Relaxed structures from a DFT study of Ti at the Σ3 (112)[1-10] symmetric tilt grain boundary in fcc Cu

They can include metastable forms and reference structures, such as a clean host or a free molecule. Learned potentials proposed many of the starting structures, and made any amorphous part.

A periodic cell (Cu231Ti), relaxed in r2SCAN with the first 20 atoms held:
232
Lattice="5.0567 6.1932 0 -5.0567 6.1932 0 0 0 42.5377" pbc="T T T"
Cu 0 0.061 0.922
Cu -1.264 4.151 0.874
Cu 1.264 4.15 0.874
Cu -2.528 6.254 0.922
Cu 0 6.254 0.922
Cu 2.528 6.254 0.922
Cu -1.264 10.344 0.874
Cu 1.264 10.344 0.874
Cu -2.529 3.63 40.982
Cu 0 3.63 40.982
Cu 2.529 3.63 40.982
Cu 0 9.823 40.982
Cu -3.793 5.758 41.424
Cu -1.264 5.758 41.424
Cu 1.264 5.758 41.424
Cu 3.793 5.758 41.424
Cu -1.264 1.926 42.401
Cu 1.264 1.926 42.401
Cu -1.264 8.119 42.401
Cu 1.264 8.119 42.401
Cu 0.001 2.33 2.024
Cu -2.527 8.523 2.023
Cu 0.001 8.523 2.024
Cu 2.53 8.523 2.024
Cu -3.791 6.582 2.958
Cu -1.263 6.582 2.958
Cu 1.266 6.582 2.958
Cu 3.794 6.582 2.958
Cu -2.525 4.497 3.232
Cu 0.003 4.497 3.234
Cu 2.531 4.497 3.233
Cu 0.003 10.691 3.234
Cu -1.262 2.538 4.208
Cu 1.267 2.538 4.208
Cu -1.262 8.731 4.208
Cu 1.267 8.731 4.209
Cu 0.001 0.49 5.03
Cu -2.527 6.684 5.031
Cu 0.002 6.683 5.03
Cu 2.53 6.684 5.03
Cu -1.264 4.619 5.551
Cu 1.265 4.619 5.551
Cu -1.263 10.812 5.552
Cu 1.266 10.813 5.551
Cu 0.001 2.586 6.393
Cu -2.528 8.78 6.396
Cu 0 8.779 6.394
Cu 2.529 8.78 6.396
Cu -3.794 6.71 7.156
Cu -1.264 6.709 7.156
Cu 1.264 6.71 7.157
Cu 3.791 6.71 7.156
Cu -2.531 4.649 7.799
Cu -0.003 4.65 7.796
Cu 2.526 4.65 7.798
Cu -0.002 10.843 7.796
Cu -1.265 2.597 8.579
Cu 1.261 2.597 8.58
Cu -1.266 8.79 8.581
Cu 1.26 8.79 8.579
Cu -0.004 0.53 9.318
Cu -2.532 6.723 9.315
Cu -0.004 6.723 9.318
Cu 2.525 6.724 9.319
Cu -3.798 4.664 10.01
Cu -1.269 4.664 10.01
Cu 1.259 4.664 10.008
Cu 3.788 4.664 10.008
Cu -0.005 2.606 10.769
Cu -2.533 8.798 10.766
Cu -0.005 8.799 10.769
Cu 2.524 8.799 10.761
Cu -3.798 6.737 11.495
Cu -1.271 6.737 11.495
Cu 1.258 6.737 11.497
Cu 3.787 6.736 11.497
Cu -2.535 4.675 12.202
Cu -0.005 4.675 12.205
Cu 2.521 4.673 12.201
Cu -0.009 10.868 12.206
Cu -1.276 2.615 12.954
Cu 1.257 2.615 12.96
Cu -1.271 8.808 12.96
Cu 1.261 8.808 12.954
Cu -0.01 0.554 13.679
Cu -2.537 6.747 13.676
Cu -0.007 6.747 13.679
Cu 2.52 6.742 13.681
Cu -3.801 4.684 14.387
Cu -1.274 4.684 14.387
Cu 1.258 4.684 14.396
Cu 3.781 4.683 14.396
Cu -0.017 2.626 15.15
Cu -2.538 8.815 15.158
Cu -0.002 8.819 15.15
Cu 2.519 8.807 15.157
Cu -3.802 6.761 15.856
Cu -1.276 6.76 15.856
Cu 1.25 6.76 15.867
Cu 3.785 6.761 15.867
Cu -2.54 4.679 16.554
Cu -0.019 4.698 16.567
Cu 2.517 4.699 16.579
Cu -0.003 10.89 16.567
Cu -1.28 2.629 17.385
Cu 1.25 2.642 17.364
Cu -1.273 8.835 17.363
Cu 1.257 8.822 17.383
Cu -0.001 0.602 18.033
Cu -2.541 6.747 18.026
Cu -0.024 6.795 18.033
Cu 2.516 6.773 18.037
Cu -3.795 4.672 18.732
Cu -1.287 4.673 18.732
Cu 1.229 4.705 18.735
Cu 3.802 4.705 18.735
Cu -0.043 2.664 19.714
Ti -2.539 8.81 19.729
Cu 2.518 8.847 19.703
Cu 0.021 8.857 19.711
Cu -3.844 6.665 20.168
Cu -1.236 6.667 20.168
Cu 1.26 6.727 20.171
Cu 3.772 6.727 20.171
Cu -1.287 4.351 21.149
Cu 1.227 4.394 21.145
Cu 1.259 10.543 21.15
Cu -1.252 10.587 21.146
Cu 1.239 2.146 22.132
Cu -1.269 8.338 22.135
Cu -0.009 0.048 22.234
Cu -1.287 2.132 22.155
Cu -2.542 6.236 22.206
Cu -0.019 6.239 22.234
Cu 2.514 6.227 22.218
Cu 1.256 8.324 22.157
Cu 2.514 3.95 23.292
Cu -2.544 3.958 23.313
Cu -0.023 3.955 23.31
Cu -0.008 10.149 23.311
Cu -3.805 5.892 24.255
Cu -1.282 5.892 24.254
Cu 1.248 5.888 24.252
Cu 3.778 5.889 24.252
Cu -0.017 1.786 24.52
Cu -2.544 7.977 24.512
Cu -0.015 7.979 24.521
Cu 2.512 7.977 24.517
Cu -1.279 3.741 25.498
Cu 1.251 3.741 25.491
Cu -1.283 9.935 25.491
Cu 1.248 9.934 25.499
Cu -2.543 5.787 26.325
Cu -0.014 5.788 26.324
Cu 2.513 5.793 26.319
Cu -0.016 11.982 26.324
Cu -1.279 1.661 26.841
Cu 1.25 1.661 26.838
Cu -1.278 7.854 26.839
Cu 1.251 7.854 26.841
Cu -2.542 3.691 27.685
Cu -0.012 3.694 27.681
Cu 2.514 3.695 27.68
Cu -0.015 9.887 27.681
Cu -3.804 5.766 28.447
Cu -1.277 5.765 28.447
Cu 1.253 5.765 28.444
Cu 3.778 5.765 28.444
Cu -0.011 1.633 29.085
Cu -2.539 7.828 29.086
Cu -0.01 7.827 29.086
Cu 2.518 7.825 29.09
Cu -1.274 3.688 29.868
Cu 1.253 3.688 29.868
Cu -1.275 9.881 29.868
Cu 1.253 9.881 29.868
Cu -2.538 5.756 30.61
Cu -0.009 5.756 30.605
Cu 2.518 5.755 30.608
Cu -0.011 11.949 30.605
Cu -1.272 1.624 31.299
Cu 1.255 1.624 31.298
Cu -1.272 7.817 31.298
Cu 1.256 7.817 31.3
Cu -2.537 3.684 32.055
Cu -0.008 3.684 32.056
Cu 2.52 3.683 32.056
Cu -0.008 9.878 32.056
Cu -3.801 5.748 32.784
Cu -1.27 5.748 32.785
Cu 1.257 5.748 32.785
Cu 3.785 5.748 32.785
Cu -0.006 1.619 33.493
Cu -2.534 7.811 33.492
Cu -0.006 7.812 33.493
Cu 2.522 7.812 33.493
Cu -1.27 3.679 34.249
Cu 1.258 3.68 34.249
Cu -1.27 9.873 34.249
Cu 1.258 9.873 34.249
Cu -2.533 5.741 34.965
Cu -0.004 5.742 34.967
Cu 2.524 5.742 34.966
Cu -0.005 11.935 34.967
Cu -1.268 1.614 35.678
Cu 1.261 1.614 35.678
Cu -1.268 7.808 35.678
Cu 1.26 7.808 35.678
Cu -2.532 3.675 36.454
Cu -0.003 3.676 36.453
Cu 2.525 3.676 36.454
Cu -0.003 9.869 36.453
Cu -3.795 5.733 37.143
Cu -1.267 5.734 37.143
Cu 1.262 5.734 37.145
Cu 3.79 5.733 37.145
Cu -0.001 1.611 37.852
Cu -2.53 7.804 37.852
Cu -0.002 7.804 37.852
Cu 2.527 7.804 37.852
Cu -1.265 3.67 38.679
Cu 1.263 3.67 38.679
Cu -1.265 9.863 38.68
Cu 1.263 9.863 38.679
Cu -2.529 5.722 39.306
Cu -0.001 5.722 39.306
Cu 2.528 5.721 39.307
Cu 0 11.915 39.306
Cu -1.264 1.607 40.012
Cu 1.265 1.607 40.013
Cu -1.263 7.8 40.013
Cu 1.265 7.8 40.013

A periodic cell (Cu231Ti), relaxed in r2SCAN with the first 20 atoms held:
232
Lattice="5.0567 6.1932 0 -5.0567 6.1932 0 0 0 42.5377" pbc="T T T"
Cu 0 0.061 0.922
Cu -1.264 4.151 0.874
Cu 1.264 4.15 0.874
Cu -2.528 6.254 0.922
Cu 0 6.254 0.922
Cu 2.528 6.254 0.922
Cu -1.264 10.344 0.874
Cu 1.264 10.344 0.874
Cu -2.529 3.63 40.982
Cu 0 3.63 40.982
Cu 2.529 3.63 40.982
Cu 0 9.823 40.982
Cu -3.793 5.758 41.424
Cu -1.264 5.758 41.424
Cu 1.264 5.758 41.424
Cu 3.793 5.758 41.424
Cu -1.264 1.926 42.401
Cu 1.264 1.926 42.401
Cu -1.264 8.119 42.401
Cu 1.264 8.119 42.401
Cu 0.002 2.328 2.024
Cu -2.527 8.522 2.024
Cu 0.002 8.521 2.024
Cu 2.53 8.521 2.024
Cu -3.79 6.578 2.957
Cu -1.263 6.578 2.957
Cu 1.265 6.578 2.956
Cu 3.795 6.578 2.956
Cu -2.525 4.493 3.237
Cu 0.003 4.493 3.237
Cu 2.532 4.493 3.238
Cu 0.003 10.686 3.237
Cu -1.261 2.53 4.209
Cu 1.267 2.53 4.209
Cu -1.261 8.724 4.209
Cu 1.267 8.723 4.209
Cu 0.002 0.479 5.029
Cu -2.526 6.672 5.029
Cu 0.002 6.673 5.029
Cu 2.53 6.672 5.028
Cu -1.263 4.608 5.554
Cu 1.265 4.608 5.555
Cu -1.263 10.802 5.555
Cu 1.265 10.801 5.554
Cu 0.001 2.573 6.395
Cu -2.527 8.766 6.395
Cu 0.001 8.766 6.395
Cu 2.529 8.766 6.394
Cu -3.793 6.695 7.156
Cu -1.264 6.694 7.156
Cu 1.264 6.695 7.155
Cu 3.792 6.695 7.155
Cu -2.53 4.634 7.798
Cu -0.002 4.633 7.8
Cu 2.527 4.634 7.799
Cu -0.001 10.827 7.8
Cu -1.266 2.58 8.58
Cu 1.263 2.579 8.58
Cu -1.266 8.773 8.58
Cu 1.263 8.773 8.58
Cu -0.003 0.512 9.317
Cu -2.531 6.706 9.318
Cu -0.002 6.705 9.317
Cu 2.526 6.705 9.317
Cu -1.269 4.644 10.01
Cu 1.26 4.644 10.009
Cu 3.789 4.644 10.009
Cu 1.261 10.837 10.01
Cu -0.004 2.584 10.766
Cu -2.532 8.778 10.767
Cu -0.004 8.777 10.766
Cu 2.525 8.777 10.767
Cu -3.798 6.714 11.495
Cu -1.268 6.714 11.495
Cu 1.26 6.714 11.496
Cu 3.788 6.714 11.495
Cu -2.534 4.65 12.205
Cu -0.006 4.65 12.201
Cu 2.523 4.651 12.203
Cu -0.006 10.843 12.201
Cu -1.27 2.589 12.959
Cu 1.258 2.589 12.96
Cu -1.27 8.782 12.96
Cu 1.257 8.782 12.96
Cu -0.007 0.526 13.676
Cu -2.535 6.72 13.675
Cu -0.007 6.719 13.677
Cu 2.521 6.72 13.678
Cu -3.801 4.654 14.389
Cu -1.271 4.654 14.389
Cu 1.255 4.655 14.387
Cu 3.786 4.655 14.387
Cu -0.009 2.592 15.163
Cu -2.537 8.787 15.163
Cu -0.008 8.785 15.164
Cu 2.52 8.787 15.162
Cu -3.801 6.728 15.853
Cu -1.274 6.728 15.853
Cu 1.255 6.728 15.857
Cu 3.784 6.729 15.857
Cu -2.538 4.659 16.563
Cu -0.012 4.657 16.563
Cu 2.519 4.659 16.559
Cu -0.008 10.85 16.563
Cu -1.277 2.598 17.389
Cu 1.253 2.599 17.385
Cu -1.274 8.792 17.385
Cu 1.256 8.791 17.389
Cu -0.008 0.545 18.017
Cu -2.539 6.743 18.015
Cu -0.013 6.738 18.017
Cu 2.518 6.741 18.022
Cu -3.801 4.657 18.728
Cu -1.278 4.658 18.728
Cu 1.252 4.663 18.717
Cu 3.782 4.662 18.718
Cu -0.01 2.633 19.681
Cu -2.54 8.837 19.682
Cu -0.014 8.826 19.682
Cu 2.517 8.832 19.701
Cu -3.798 6.685 20.136
Cu -1.283 6.686 20.136
Cu 1.246 6.706 20.139
Cu 3.788 6.705 20.139
Cu -1.271 4.336 21.124
Cu 1.246 4.366 21.1
Cu 1.248 10.528 21.123
Cu -1.268 10.558 21.101
Cu 1.257 2.123 22.039
Cu -1.28 8.314 22.043
Cu -1.273 2.112 22.11
Cu 1.249 8.305 22.11
Cu -0.005 0.012 22.194
Cu -2.541 6.192 22.199
Cu -0.019 6.204 22.194
Cu 2.517 6.225 22.173
Cu 2.517 3.961 23.241
Cu -2.541 3.901 23.283
Cu 0.017 3.873 23.284
Cu -0.042 10.067 23.284
Cu -3.836 5.791 24.218
Cu -1.246 5.792 24.218
Cu 1.261 5.854 24.218
Cu 3.77 5.856 24.218
Cu -0.047 1.737 24.541
Ti -2.544 7.934 24.458
Cu 0.02 7.929 24.54
Cu 2.514 7.947 24.503
Cu -1.284 3.713 25.499
Cu 1.237 3.752 25.495
Cu -1.263 9.945 25.495
Cu 1.258 9.905 25.5
Cu -2.542 5.791 26.297
Cu -0.021 5.817 26.307
Cu 2.515 5.803 26.302
Cu -0.005 12.011 26.306
Cu -1.285 1.667 26.866
Cu 1.248 1.682 26.867
Cu -1.274 7.874 26.868
Cu 1.259 7.86 26.865
Cu -2.541 3.707 27.694
Cu -0.018 3.716 27.683
Cu 2.516 3.719 27.677
Cu -0.007 9.91 27.684
Cu -3.802 5.785 28.44
Cu -1.277 5.784 28.441
Cu 1.249 5.783 28.436
Cu 3.785 5.783 28.436
Cu -0.016 1.653 29.107
Cu -2.538 7.843 29.095
Cu -0.004 7.846 29.107
Cu 2.518 7.837 29.104
Cu -1.273 3.707 29.872
Cu 1.257 3.705 29.867
Cu -1.276 9.898 29.867
Cu 1.254 9.9 29.872
Cu -2.537 5.772 30.607
Cu -0.009 5.772 30.606
Cu 2.519 5.768 30.604
Cu -0.009 11.965 30.606
Cu -1.275 1.639 31.31
Cu 1.257 1.639 31.303
Cu -1.272 7.833 31.303
Cu 1.26 7.833 31.309
Cu -2.536 3.699 32.057
Cu -0.006 3.699 32.057
Cu 2.521 3.698 32.061
Cu -0.008 9.892 32.057
Cu -3.798 5.761 32.786
Cu -1.272 5.76 32.786
Cu 1.258 5.761 32.784
Cu 3.786 5.76 32.784
Cu -0.005 1.63 33.494
Cu -2.534 7.823 33.496
Cu -0.006 7.824 33.494
Cu 2.523 7.823 33.502
Cu 1.259 9.883 34.25
Cu -1.269 3.69 34.25
Cu 1.258 3.691 34.252
Cu -1.269 9.884 34.252
Cu -2.533 5.751 34.97
Cu -0.004 5.751 34.967
Cu 2.524 5.752 34.966
Cu -0.004 11.944 34.966
Cu -1.266 1.623 35.681
Cu 1.26 1.623 35.679
Cu -1.267 7.817 35.68
Cu 1.259 7.816 35.681
Cu -2.531 3.683 36.455
Cu -0.004 3.683 36.456
Cu 2.526 3.683 36.455
Cu -0.002 9.877 36.456
Cu -3.796 5.74 37.145
Cu -1.265 5.74 37.145
Cu 1.263 5.74 37.145
Cu 3.79 5.74 37.145
Cu -0.001 1.616 37.854
Cu -2.529 7.809 37.852
Cu -0.002 7.809 37.854
Cu 2.527 7.809 37.852
Cu -1.266 3.674 38.681
Cu 1.263 3.674 38.681
Cu -1.265 9.867 38.681
Cu 1.264 9.867 38.681
Cu -2.529 5.725 39.305
Cu 0 5.725 39.306
Cu 2.528 5.725 39.306
Cu -0.001 11.918 39.307
Cu -1.264 1.609 40.013
Cu 1.266 1.609 40.013
Cu -1.264 7.802 40.013
Cu 1.265 7.802 40.013

A periodic cell (Cu231Ti), relaxed in r2SCAN with the first 20 atoms held:
232
Lattice="5.0567 6.1932 0 -5.0567 6.1932 0 0 0 42.5377" pbc="T T T"
Cu 0 0.061 0.922
Cu -1.264 4.151 0.874
Cu 1.264 4.15 0.874
Cu -2.528 6.254 0.922
Cu 0 6.254 0.922
Cu 2.528 6.254 0.922
Cu -1.264 10.344 0.874
Cu 1.264 10.344 0.874
Cu -2.529 3.63 40.982
Cu 0 3.63 40.982
Cu 2.529 3.63 40.982
Cu 0 9.823 40.982
Cu -3.793 5.758 41.424
Cu -1.264 5.758 41.424
Cu 1.264 5.758 41.424
Cu 3.793 5.758 41.424
Cu -1.264 1.926 42.401
Cu 1.264 1.926 42.401
Cu -1.264 8.119 42.401
Cu 1.264 8.119 42.401
Cu 0.001 2.321 2.023
Cu -2.527 8.515 2.023
Cu 0.001 8.515 2.023
Cu 2.53 8.514 2.023
Cu -3.791 6.562 2.951
Cu -1.263 6.562 2.952
Cu 1.265 6.562 2.952
Cu 3.794 6.562 2.951
Cu -2.526 4.476 3.245
Cu 0.003 4.476 3.245
Cu 2.531 4.476 3.246
Cu 0.003 10.669 3.246
Cu -1.262 2.502 4.208
Cu 1.266 2.502 4.208
Cu -1.262 8.696 4.207
Cu 1.266 8.695 4.208
Cu 0.001 0.441 5.022
Cu -2.527 6.634 5.023
Cu 0.001 6.635 5.024
Cu 2.529 6.635 5.023
Cu -1.264 4.57 5.558
Cu 1.264 4.569 5.56
Cu -1.264 10.763 5.559
Cu 1.265 10.763 5.56
Cu 0 2.527 6.392
Cu -2.528 8.72 6.392
Cu 0 8.72 6.392
Cu 2.528 8.72 6.392
Cu -3.794 6.644 7.149
Cu 1.263 6.644 7.15
Cu -1.266 6.645 7.151
Cu 3.791 6.645 7.15
Cu -2.53 4.581 7.799
Cu -0.004 4.582 7.799
Cu 2.525 4.581 7.798
Cu -0.003 10.775 7.799
Cu -1.267 2.523 8.576
Cu 1.261 2.522 8.574
Cu -1.267 8.717 8.576
Cu 1.261 8.715 8.575
Cu -0.004 0.452 9.312
Cu -2.533 6.645 9.311
Cu -0.004 6.645 9.311
Cu 2.524 6.644 9.312
Cu -1.27 4.581 10.009
Cu 1.259 4.58 10.005
Cu -1.269 10.775 10.007
Cu 1.259 10.774 10.005
Cu -0.005 2.517 10.76
Cu -2.534 8.71 10.761
Cu -0.006 8.711 10.761
Cu 2.522 8.71 10.76
Cu -3.799 6.642 11.488
Cu -1.271 6.642 11.487
Cu 1.257 6.642 11.488
Cu 3.786 6.644 11.489
Cu -2.537 4.576 12.2
Cu -0.007 4.576 12.2
Cu 2.52 4.577 12.198
Cu -0.007 10.771 12.198
Cu -1.272 2.512 12.948
Cu 1.256 2.511 12.95
Cu -1.272 8.704 12.95
Cu 1.256 8.704 12.95
Cu -0.009 0.446 13.668
Cu -2.537 6.638 13.667
Cu -0.009 6.639 13.667
Cu 2.52 6.639 13.668
Cu -1.274 4.573 14.385
Cu 1.255 4.572 14.386
Cu -1.274 10.763 14.383
Cu 1.254 10.764 14.386
Cu -0.012 2.507 15.148
Cu -2.541 8.7 15.147
Cu -0.008 8.7 15.147
Cu 2.52 8.7 15.148
Cu -3.805 6.639 15.843
Cu -1.276 6.638 15.842
Cu 1.254 6.64 15.843
Cu 3.781 6.629 15.846
Cu -2.543 4.565 16.564
Cu -0.01 4.565 16.564
Cu 2.511 4.565 16.565
Cu -0.006 10.758 16.566
Cu -1.277 2.483 17.348
Cu -1.277 8.694 17.347
Cu 1.252 2.505 17.365
Cu 1.25 8.698 17.366
Cu -0.007 0.444 18.016
Cu -2.543 6.63 18.003
Cu -0.013 6.63 18.003
Cu 2.508 6.637 18.015
Cu -1.278 4.519 18.711
Cu -1.278 10.761 18.707
Cu 1.251 4.564 18.764
Cu 1.249 10.757 18.764
Cu -0.009 2.522 19.619
Cu -2.516 8.697 19.621
Cu -0.04 8.697 19.622
Cu 2.509 8.714 19.619
Cu -1.279 6.519 20.102
Cu -3.797 6.637 20.149
Cu 1.241 6.636 20.149
Cu 3.779 6.637 20.125
Cu -1.278 4.087 21.117
Cu -1.277 10.401 21.068
Cu 1.281 4.024 21.157
Cu 1.221 10.217 21.157
Cu -2.564 5.949 22.092
Cu 0.006 5.95 22.091
Cu 2.517 6.007 22.102
Cu -0.018 12.201 22.103
Ti -1.283 8.148 22.169
Cu -1.28 1.923 22.299
Cu 1.216 1.883 22.421
Cu 1.281 8.075 22.419
Cu -2.532 3.85 23.349
Cu -0.027 3.851 23.348
Cu 2.504 3.888 23.346
Cu -0.005 10.081 23.346
Cu -3.797 5.937 24.177
Cu -1.279 5.92 24.161
Cu 1.239 5.936 24.177
Cu 3.777 5.924 24.172
Cu -0.026 1.79 24.706
Cu -2.538 7.998 24.683
Cu -0.019 7.998 24.684
Cu 2.524 7.983 24.705
Cu -1.278 3.823 25.542
Cu 1.245 3.825 25.531
Cu -1.278 10.022 25.527
Cu 1.255 10.02 25.532
Cu -2.539 5.892 26.292
Cu -0.016 5.891 26.292
Cu 2.51 5.888 26.29
Cu -0.009 12.081 26.29
Cu -1.277 1.748 26.944
Cu 1.25 1.755 26.939
Cu -1.276 7.946 26.927
Cu 1.254 7.948 26.938
Cu -2.541 3.802 27.714
Cu -0.011 3.802 27.714
Cu 2.519 3.8 27.71
Cu -0.015 9.993 27.71
Cu -3.804 5.864 28.449
Cu -1.275 5.864 28.45
Cu 1.254 5.864 28.449
Cu 3.781 5.861 28.447
Cu -0.011 1.727 29.146
Cu -2.537 7.92 29.14
Cu -0.011 7.92 29.14
Cu 2.52 7.921 29.145
Cu -1.273 3.781 29.892
Cu 1.256 3.781 29.892
Cu -1.274 9.973 29.896
Cu 1.254 9.975 29.892
Cu -2.536 5.839 30.622
Cu -0.01 5.839 30.623
Cu 2.52 5.839 30.62
Cu -0.009 12.032 30.62
Cu -1.272 1.703 31.337
Cu 1.257 1.703 31.331
Cu -1.272 7.896 31.333
Cu 1.256 7.896 31.331
Cu -2.535 3.758 32.075
Cu -0.008 3.758 32.076
Cu 2.52 3.758 32.078
Cu -0.007 9.952 32.078
Cu -3.799 5.815 32.8
Cu -1.271 5.815 32.804
Cu 1.258 5.815 32.8
Cu 3.786 5.815 32.8
Cu -0.004 1.68 33.516
Cu -2.534 7.874 33.515
Cu -0.005 7.874 33.516
Cu 2.522 7.874 33.516
Cu -1.269 3.736 34.266
Cu 1.258 3.736 34.266
Cu -1.269 9.929 34.266
Cu 1.26 9.93 34.266
Cu -2.533 5.793 34.98
Cu -0.003 5.793 34.98
Cu 2.525 5.793 34.98
Cu -0.005 11.986 34.98
Cu -1.268 1.66 35.692
Cu 1.261 1.66 35.693
Cu -1.267 7.853 35.692
Cu 1.261 7.853 35.693
Cu -2.531 3.714 36.467
Cu -0.003 3.714 36.467
Cu 2.525 3.714 36.466
Cu -0.003 9.908 36.466
Cu -3.795 5.767 37.153
Cu -1.266 5.767 37.151
Cu 1.263 5.767 37.153
Cu 3.79 5.767 37.153
Cu -0.001 1.639 37.86
Cu -2.529 7.832 37.86
Cu -0.002 7.832 37.86
Cu 2.527 7.832 37.86
Cu -1.265 3.69 38.689
Cu 1.263 3.69 38.688
Cu -1.265 9.883 38.688
Cu 1.264 9.883 38.688
Cu -2.528 5.738 39.308
Cu 0 5.738 39.308
Cu 2.528 5.738 39.31
Cu 0 11.931 39.309
Cu -1.263 1.615 40.015
Cu 1.265 1.615 40.015
Cu -1.263 7.809 40.016
Cu 1.265 7.809 40.015
